Relaxed structures: amorphous Ge25Ga16Se59

A learned potential made each cell by melting and quenching, and DFT then relaxed it at 0 K.

A cell of the glass, with its volume free (16 Ga, 25 Ge and 59 Se atoms), relaxed in r2SCAN+rVV10:
100
Lattice="13.919 0 0 0 13.919 0 0 0 13.919" pbc="T T T"
Se 2.734 4.879 0
Ge 9.255 6.856 0.063
Se 9.335 11.833 0.151
Se 10.717 3.659 0.336
Ge 1.653 6.957 0.288
Se 13.728 1.93 0.439
Se 6.701 3.896 0.425
Se 13.285 6.16 0.425
Se 7.545 8.497 0.516
Ge 3.274 10.926 1.036
Ga 0.73 4.11 1.081
Ga 1.621 0.46 1.321
Se 6.945 0.152 1.866
Se 3.314 1.948 1.892
Ge 11.798 2.467 2.033
Se 10.528 0.386 2.183
Se 12.142 9.565 2.165
Se 10.013 6.368 2.275
Ge 6.998 5.347 2.444
Se 1.819 7.806 2.551
Se 5.164 8.582 2.711
Se 0.466 12.7 2.706
Ge 13.402 6.763 2.947
Ga 4.868 0.478 2.953
Ga 10.155 8.629 3.08
Se 4.06 12.096 3.178
Se 4.597 4.683 3.318
Ga 8.402 1.183 3.36
Se 8.448 10.424 3.413
Se 0.565 4.351 3.498
Ga 3.8 6.935 3.844
Ge 12.51 0.01 3.879
Se 8.147 3.518 4.07
Ge 12.093 3.892 4.154
Ga 12.77 9.957 4.418
Ge 6.576 9.198 4.49
Ga 2.009 11.951 4.494
Ga 5.857 3.502 5.028
Ge 2.414 1.487 5.068
Se 1.081 9.816 5.161
Se 5.011 1.243 5.282
Se 11.195 8.165 5.3
Ga 9.383 11.679 5.327
Se 11.788 11.982 5.333
Se 7.552 7.295 5.451
Se 8.515 0.06 5.593
Se 5.563 10.858 5.805
Se 12.609 2.002 5.853
Se 3.476 7.39 6.126
Se 2.202 3.484 6.432
Se 2.469 13.123 6.518
Ga 10.314 1.235 6.79
Ga 5.646 6.773 6.816
Se 12.334 5.66 7.055
Se 0.737 6.24 7.209
Se 6.074 4.395 7.301
Ge 10.328 8.674 7.516
Se 9.013 10.704 7.551
Ge 0.529 12.011 7.721
Se 9.789 3.312 7.819
Ge 12.172 3.439 7.862
Ga 3.906 3.416 8.039
Ge 6.369 10.682 8.083
Se 12.373 9.627 8.295
Se 11.522 13.813 8.318
Se 1.955 9.821 8.632
Se 5.647 8.315 8.707
Se 4.417 1.197 8.843
Ge 0.213 8.129 8.766
Se 9.494 6.936 8.856
Ga 0.949 4.965 9.524
Se 13.568 2.959 9.675
Se 7.74 13.714 9.775
Se 0.902 13.265 9.879
Ga 7.603 7.806 10.045
Se 3.265 4.533 10.113
Ge 10.046 13.563 10.122
Ge 6.616 2.067 10.18
Se 10.839 11.341 10.641
Se 4.234 11.603 10.573
Se 13.803 6.798 10.668
Ge 1.738 11.24 10.732
Ge 3.064 1.877 10.858
Se 7.611 10.119 10.983
Se 9.061 3.49 11.39
Se 6.444 6.224 11.389
Se 11.141 0.712 12.036
Ge 5.236 9.649 12.028
Ge 13.861 9.872 11.972
Se 5.258 1.459 12.324
Ga 4.576 13.081 12.517
Se 10.681 8.25 12.616
Ge 11.246 12.299 12.738
Ge 7.981 5.087 12.766
Se 2.082 8.852 12.855
Ge 8.902 9.773 12.981
Ge 9.116 1.961 13.394
Se 2.33 12.89 13.43
Se 13.287 11.632 13.625
Se 5.625 11.365 13.91

A cell of the glass, with its volume free (16 Ga, 25 Ge and 59 Se atoms), relaxed in r2SCAN+rVV10:
100
Lattice="13.9704 0 0 0 13.9704 0 0 0 13.9704" pbc="T T T"
Ge 13.578 6.883 0.041
Se 1.803 6.077 0.252
Ge 6.62 2.409 0.408
Ge 6.623 12.754 0.639
Se 10.142 8.319 0.82
Se 4.983 0.522 0.932
Ge 13.917 0.733 0.874
Se 3.081 10.085 1.112
Ga 2.927 7.783 1.546
Ge 8.978 6.354 1.644
Se 11.759 1.043 1.761
Ga 11.908 6.778 1.773
Se 10.681 4.662 1.873
Se 4.942 6.713 2.354
Se 13.724 10.606 2.512
Se 1.405 0.942 2.638
Se 6.824 3.546 2.604
Se 7.129 11.621 2.591
Se 7.993 7.186 3.604
Ga 13.199 1.267 3.75
Se 9.063 0.828 3.95
Se 2.076 7.845 4.058
Se 12.075 7.236 4.151
Se 10.059 10.669 4.158
Ge 5.505 2.682 4.343
Ge 1.169 10.115 4.314
Ga 7.119 13.305 4.314
Ge 4.501 7.721 4.397
Ga 12.357 11.283 4.375
Se 4.997 0.397 4.476
Se 13.648 3.537 4.467
Se 3.424 3.751 4.471
Se 2.652 11.877 4.542
Ga 9.867 8.324 4.615
Se 9.576 4.494 5.25
Ga 11.954 4.939 5.196
Se 5.777 9.689 5.19
Se 12.813 13.482 5.379
Ge 8.807 2.273 5.796
Se 13.467 9.763 6.017
Ge 10.146 13.04 6.073
Ga 3.887 10.922 6.304
Se 6.682 3.079 6.45
Se 5.134 6.355 6.365
Se 7.584 12.119 6.4
Se 2.048 1.295 6.737
Ge 3.329 3.393 6.927
Se 1.44 5.328 6.894
Se 9.045 7.925 7.016
Ga 6.593 8.268 7.06
Se 12.012 6.106 7.448
Se 9.652 1.175 7.699
Ge 9.468 5.414 7.689
Se 2.633 9.232 7.658
Ga 3.161 6.849 7.817
Ge 7.197 0.068 7.972
Ge 13.822 11.456 7.977
Se 11.264 11.478 8.111
Se 4.327 12.393 8.09
Ge 13.7 4.811 8.566
Se 13.003 2.565 8.698
Ge 1.213 1.582 8.877
Ge 4.764 2.023 9.212
Se 6.311 9.231 9.296
Ga 4.122 10.371 9.298
Se 13.742 9.411 9.615
Se 8.082 12.632 9.924
Se 0.885 13.435 9.965
Se 3.481 6.343 10.06
Se 2.617 2.886 10.248
Se 7.262 5.685 10.205
Ga 10.47 12.343 10.153
Ga 5.564 7.297 10.645
Se 0.375 5.655 10.662
Ge 6.085 3.63 10.767
Se 10.875 7.269 10.975
Se 5.07 0.253 11.089
Se 8.231 2.568 11.084
Ge 1.544 8.499 11.308
Ga 12.159 9.289 11.402
Se 2.987 10.647 11.384
Se 11.27 0.277 11.516
Ga 7.461 0.364 11.543
Ge 13.691 0.204 11.852
Se 11.208 3.791 11.868
Se 10.316 10.731 11.987
Ge 12.411 5.753 12.076
Ge 8.795 7.792 12.556
Ge 3.631 1.492 12.756
Se 6.441 11.21 12.887
Se 0.33 2.188 12.968
Se 4.851 3.739 12.951
Se 5.451 7.699 12.971
Se 13.733 9.153 13.248
Ga 4.495 9.862 13.199
Ge 9.523 3.436 13.642
Se 7.958 5.564 13.603
Se 0.071 12.605 13.587
Ge 10.949 12.691 13.625
Se 8.542 13.958 13.722

A cell of the glass, with its volume free (16 Ga, 25 Ge and 59 Se atoms), relaxed in r2SCAN+rVV10:
100
Lattice="13.9551 0 0 0 13.9551 0 0 0 13.9551" pbc="T T T"
Se 4.728 0.559 0.175
Se 0.504 4.681 0.332
Se 12.839 10.989 0.345
Se 4.811 4.46 0.49
Ga 10.379 5.366 0.613
Se 8.196 6.334 0.606
Se 7.167 9.593 0.555
Se 9.27 12.878 0.843
Se 12.394 0.903 1.437
Se 7.731 2.538 1.488
Ge 6.867 4.745 1.708
Ga 10.935 11.37 1.711
Ge 11.835 7.959 1.847
Ga 4.042 10.313 1.892
Se 1.961 2.29 1.987
Se 4.328 7.919 2.083
Se 0.166 8.121 2.276
Ga 3.728 0.584 2.419
Ga 13.872 5.701 2.4
Se 10.025 9.276 2.46
Se 11.367 5.779 2.795
Ge 3.612 4.075 2.931
Se 5.573 11.831 2.961
Ge 11.173 2.305 3.113
Ge 13.535 13.753 3.139
Ge 6.656 7.872 3.426
Ge 2.019 13.038 3.435
Se 2.287 10.595 3.684
Se 5.03 2.02 3.915
Se 6.403 5.375 3.933
Se 12.094 11.862 3.878
Se 9.274 0.777 3.976
Se 0.753 4.392 4.153
Se 12.753 1.262 5.011
Ge 4.433 11.112 4.974
Ge 10.919 13.607 5.14
Se 8.915 7.828 5.539
Se 5.31 8.84 5.537
Se 8.04 11.536 5.584
Ga 0.385 6.132 5.715
Se 1.923 13.764 5.694
Se 10.363 4.266 5.756
Se 12.413 7.536 5.763
Ge 3.444 2.217 6.033
Se 2.152 7.534 6.434
Ga 7.445 9.445 6.612
Se 4.018 4.623 6.92
Ge 9.328 5.999 6.926
Se 0.544 11.056 6.915
Ge 9.824 12.227 6.943
Ga 0.165 8.694 6.97
Ge 8.973 2.671 7.066
Ge 3.5 12.45 7.101
Se 5.065 0.705 7.506
Se 13.89 4.53 7.603
Se 7.555 4.691 7.979
Se 10.953 10.413 8.008
Se 12.577 0.034 8.249
Ge 2.262 4.399 8.415
Ge 12.925 11.696 8.502
Se 8.756 13.295 8.902
Se 1.747 2.119 9.01
Se 7.302 9.269 8.98
Se 10.711 2.769 9.133
Se 10.386 6.563 9.081
Ga 12.812 6.02 9.158
Se 13.459 8.295 9.343
Ge 3.847 1.143 9.555
Ge 4.697 7.325 9.559
Se 3.378 9.411 9.612
Ga 10.773 0.441 9.844
Ga 9.231 4.538 9.825
Ga 8.34 11.111 10.017
Ge 7.131 2.281 10.234
Se 2.673 5.732 10.373
Ga 1.668 8.013 10.37
Se 3.461 12.915 10.439
Se 13.821 11.337 10.741
Se 4.851 2.671 10.996
Ge 0.265 13.927 11.057
Se 13.036 4.789 11.153
Se 7.724 4.392 11.701
Se 9.957 10.344 11.73
Se 6.647 11.809 11.751
Se 11.724 0.173 12.021
Se 8.211 0.831 12.02
Se 5.528 7.455 12.045
Ga 11.932 11.729 12.259
Se 1.036 8.227 12.678
Ga 5.571 9.744 12.716
Ge 13.628 6.32 12.821
Ga 3.32 13 12.863
Ge 8.704 2.743 13.251
Se 11.466 7.314 13.425
Ge 8.342 11.247 13.402
Ge 2.622 2.09 13.545
Se 3.388 10.614 13.497
Se 1.138 13.809 13.47
Se 10.956 3.284 13.581
Ge 3.691 6.744 13.812

A cell of the glass, with its volume free (16 Ga, 25 Ge and 59 Se atoms), relaxed in r2SCAN+rVV10:
100
Lattice="13.9513 0 0 0 13.9513 0 0 0 13.9513" pbc="T T T"
Se 8.143 0.686 0.127
Se 5.032 2.9 0.095
Ga 11.693 10.595 0.127
Se 13.465 5.589 0.241
Se 4.478 8.867 0.345
Se 0.068 9.778 0.409
Se 8.86 3.905 0.627
Se 7.918 10.819 0.619
Ge 2.459 7.244 0.757
Ga 12.691 7.732 0.894
Ga 5.791 6.95 1.079
Ge 12.13 1.634 1.211
Se 13.757 13.85 1.217
Ge 9.742 6.099 1.681
Se 3.998 5.517 1.913
Se 2.596 11.903 1.922
Se 5.942 13.845 2.246
Se 11.399 11.437 2.364
Ga 3.816 9.903 2.475
Se 10.314 0.923 2.647
Se 7.626 7.209 2.635
Se 13.385 3.193 2.651
Ge 7.058 11.795 2.669
Se 2.975 1.658 2.897
Ga 9.042 3.006 2.91
Ge 13.478 10.089 2.907
Ge 0.67 1.164 3.044
Se 12.426 7.887 3.259
Ge 3.856 13.373 3.266
Se 10.353 4.813 3.797
Se 2.319 8.578 3.791
Se 5.751 10.209 3.792
Ga 3.352 6.48 4.063
Se 6.942 3.172 4.176
Ge 10.262 10.149 4.226
Se 8.621 12.166 4.437
Ge 11.82 2.246 4.67
Se 1.788 4.737 4.788
Ge 7.72 5.762 4.778
Ge 0.421 11.723 4.861
Se 13.725 0.55 5.111
Ge 13.525 5.814 5.644
Se 5.192 5.949 5.584
Se 11.881 11.653 5.593
Se 3.799 13.195 5.609
Ge 3.968 1.755 5.712
Se 9.556 1.043 6.268
Ge 7.766 2.55 6.401
Se 7.87 8.498 6.44
Ge 7.344 11.143 6.618
Se 0.977 10.111 6.895
Se 4.195 9.664 7.015
Se 12.601 3.663 7.1
Ga 5.626 7.769 7.113
Se 1.896 2.264 7.212
Ge 2.663 4.755 7.238
Se 11.56 8.19 7.507
Ga 12.58 10.347 7.488
Se 8.683 4.331 7.711
Se 5.987 1.662 7.757
Se 0.758 6.443 7.773
Ga 10.512 2.659 7.877
Se 9.369 11.481 8.021
Ga 9.474 9.132 8.195
Ge 12.921 0.398 8.678
Se 3.202 13.087 8.727
Ge 12.544 5.672 8.873
Ga 1.344 11.426 8.898
Ge 5.996 3.763 9.225
Ge 4.393 9.296 9.34
Ga 2.376 1.351 9.402
Se 5.112 7.034 9.362
Se 12.953 11.766 9.479
Se 11 1.412 9.826
Se 3.656 3.251 10.211
Se 6.064 10.655 10.277
Se 0.129 4.25 10.529
Ge 8.32 6.128 10.507
Se 9.037 8.56 10.542
Se 2.502 10.173 10.704
Ga 4.245 12.09 10.745
Se 0.524 0.562 10.752
Se 13.369 7.958 10.957
Se 8.051 12.918 10.991
Se 7.475 2.724 11.156
Se 10.364 5.299 11.501
Ga 11.056 7.567 11.578
Ge 0.372 6.057 12.049
Ge 6.72 0.528 12.149
Ga 13.778 2.441 12.138
Se 2.793 6.245 12.282
Se 4.443 13.884 12.339
Ga 3.254 3.76 12.567
Se 11.155 12.317 12.575
Se 6.482 6.254 12.729
Se 11.562 2.23 12.997
Ge 6.876 3.989 13.197
Ge 8.898 12.55 13.203
Se 1.57 2.628 13.716
Se 10.576 8.461 13.81

A cell of the glass, with its volume free (16 Ga, 25 Ge and 59 Se atoms), relaxed in r2SCAN+rVV10:
100
Lattice="13.8815 0 0 0 13.8815 0 0 0 13.8815" pbc="T T T"
Se 11.712 2.963 0.233
Se 2.293 7.335 0.228
Se 4.204 0.69 0.273
Se 9.921 12.481 0.262
Ge 13.856 13.397 0.339
Ga 6.522 0.12 0.362
Ge 5.653 7.298 0.429
Se 5.327 4.771 0.483
Ge 7.954 10.789 0.652
Se 7.915 2.057 1.002
Ge 8.175 7.463 0.989
Ge 3.339 12.571 1.191
Se 4.677 10.63 1.346
Se 0.446 1.467 1.448
Ge 3.188 5.506 1.826
Se 9.496 5.616 1.904
Se 12.496 12.205 2.049
Ga 6.187 3.33 2.244
Se 7.034 12.621 2.278
Se 8.444 9.274 2.541
Ge 8.954 0.305 2.635
Se 1.125 9.201 2.633
Ge 11.809 0.834 2.712
Se 4.864 7.276 2.903
Ga 3.562 9.264 2.963
Se 4.307 2.097 3.142
Se 0.091 5.482 3.224
Se 2.378 13.094 3.337
Ga 0.54 11.481 3.358
Se 11.631 8.388 3.752
Ge 13.806 7.625 4.184
Se 10.533 3.721 4.261
Se 6.718 4.468 4.386
Se 9.742 11.476 4.664
Ge 4.476 12.606 4.775
Se 7.917 0.751 4.957
Se 1.576 1.973 5.087
Ge 4.598 3.363 5.123
Ga 1.179 4.369 5.06
Se 12.16 0.447 5.159
Ga 8.488 3.055 5.324
Ga 11.697 10.147 5.338
Se 3.652 10.206 5.346
Se 3.308 5.291 5.617
Se 13.751 11.435 5.691
Se 7.263 8.353 5.95
Ga 11.717 2.699 6.014
Ge 9.881 13.63 6.321
Se 0.724 7.589 6.406
Ge 8.741 10.177 6.501
Ga 1.497 9.816 6.621
Se 3.367 13.404 6.841
Se 13.472 4.196 7.003
Ge 4.312 1.699 7.081
Ge 5.415 9.828 7.274
Ge 0.969 2.238 7.357
Se 10.808 9.483 7.535
Se 9.646 5.793 7.555
Ge 8.918 3.55 7.691
Ga 7.504 6.71 7.918
Se 4.057 7.945 7.974
Se 7.896 11.757 7.979
Se 10.728 2.083 8.129
Se 5.762 5.007 8.063
Se 6.352 1.043 8.249
Se 0.072 0.443 8.54
Ge 10.438 11.904 8.636
Se 2.878 2.89 8.688
Se 1.395 10.75 8.862
Ge 6.97 3.274 9.179
Ge 3.85 11.285 9.312
Se 11.21 7.168 9.942
Se 7.364 8.183 9.889
Ga 4.897 7.872 10.212
Se 1.028 6.794 10.402
Ge 1.424 1.254 10.489
Ga 5.54 0.569 10.595
Se 12.674 3.521 10.65
Se 3.395 13.339 10.735
Ga 1.574 9.188 10.811
Se 10.096 10.941 10.851
Se 9.466 1.156 11.167
Se 4.516 5.739 11.181
Se 6.011 2.757 11.342
Ga 9.238 7.205 11.278
Se 3.871 9.732 11.448
Ga 12.772 7.696 11.545
Ga 11.659 1.694 11.875
Se 8.781 4.907 11.945
Ge 9.236 12.829 11.946
Se 6.76 12.766 12.046
Se 13.021 13.586 12.001
Se 13.613 9.798 12.149
Ge 2.45 6.01 12.22
Ge 13.367 4.207 12.79
Se 1.808 3.835 13.081
Se 9.625 8.493 13.236
Se 12.478 6.31 13.606
Ge 10.332 5.002 13.688
Se 1.599 11.727 13.774

A cell of the glass, with its volume free (16 Ga, 25 Ge and 59 Se atoms), relaxed in r2SCAN+rVV10:
100
Lattice="13.9904 0 0 0 13.9904 0 0 0 13.9904" pbc="T T T"
Ge 6.963 9.696 0.14
Se 9.976 12.176 0.12
Se 2.201 10.442 0.271
Se 5.249 13.806 0.461
Ge 13.095 8.02 0.6
Ga 3.998 8.93 0.627
Se 3.376 3.107 0.78
Ge 6.311 6.061 1.045
Se 8.138 7.75 0.954
Se 10.758 3.824 1.178
Ge 7.548 2.599 1.49
Se 4.149 6.783 1.698
Ge 5.241 1.926 1.776
Se 5.475 10.482 1.87
Ge 13.676 12.57 1.917
Se 12.131 9.671 2.034
Se 13.962 6.5 2.186
Se 8.336 0.61 2.413
Se 7.456 4.682 2.682
Ga 11.646 2.237 2.758
Se 11.518 13.727 2.791
Se 0.009 2.605 3.252
Se 8.921 10.807 3.298
Ga 8.766 8.472 3.423
Ge 12.553 7.84 3.565
Se 1.178 12.782 3.747
Se 4.535 1.22 3.869
Se 10.43 6.852 3.942
Ga 5.296 9.611 4.359
Se 10.189 3.082 4.519
Se 2.31 5.371 4.473
Se 2.893 9.371 4.463
Se 6.751 7.69 4.638
Ga 8.45 1.402 4.667
Ga 0.367 0.75 4.799
Ga 11.248 13.137 5.164
Ge 6.238 2.182 5.34
Ga 0.628 3.904 5.353
Se 11.874 10.863 5.366
Ga 8.007 11.385 5.438
Ge 1.937 7.425 5.505
Se 5.671 11.576 5.593
Se 13.622 8.033 5.66
Se 5.608 4.418 5.816
Se 2.034 1.97 6.058
Se 9.041 13.523 6.122
Se 12.623 0.582 6.534
Ga 11.402 2.778 6.609
Se 12.84 4.648 6.682
Se 9.215 6.021 6.899
Ga 7.702 7.841 6.964
Se 9.025 9.954 7.21
Se 1.072 11.396 7.257
Se 5.709 1.217 7.455
Ge 3.303 9.786 7.599
Ge 12.784 10.683 7.552
Se 2.407 7.503 7.802
Ge 5.143 3.476 7.936
Se 9.48 2.496 8.057
Ga 2.015 1.685 8.469
Ge 8.718 4.662 8.747
Se 6.129 8.155 8.732
Se 12.44 8.667 8.773
Se 3.03 3.84 8.935
Se 3.28 13.7 8.994
Se 11.719 12.235 9.091
Ga 7.619 9.933 9.191
Ge 1.496 12.247 9.514
Se 6.506 4.435 9.593
Se 13.895 1.622 9.727
Se 6.182 11.865 9.658
Se 13.297 5.131 9.901
Se 2.711 10.23 10.288
Ga 11.664 10.163 10.442
Ge 11.354 3.613 10.544
Se 9.359 0.125 10.591
Se 9.661 5.372 10.796
Ge 13.496 13.234 10.812
Se 9.248 9.512 11.115
Ge 7.5 12.9 11.319
Se 4.735 2.008 11.428
Ge 1.374 2.411 11.615
Ge 4.406 11.29 11.709
Se 1.602 7.353 11.876
Ge 13.668 5.92 12.009
Se 13.034 10.781 12.335
Ge 6.442 0.763 12.543
Se 5.33 8.921 12.478
Ge 4.096 4.342 12.566
Ge 8.442 11.139 12.74
Ga 10.034 0.254 12.903
Se 6.446 5.134 12.917
Se 11.72 6.973 12.95
Se 1.327 0.2 12.962
Ge 11.849 3.336 13.091
Ge 0.621 9.122 13.095
Se 8.293 2.199 13.197
Ga 3.427 1.078 13.315
Se 12.185 0.972 13.405
Se 0.222 3.976 13.424
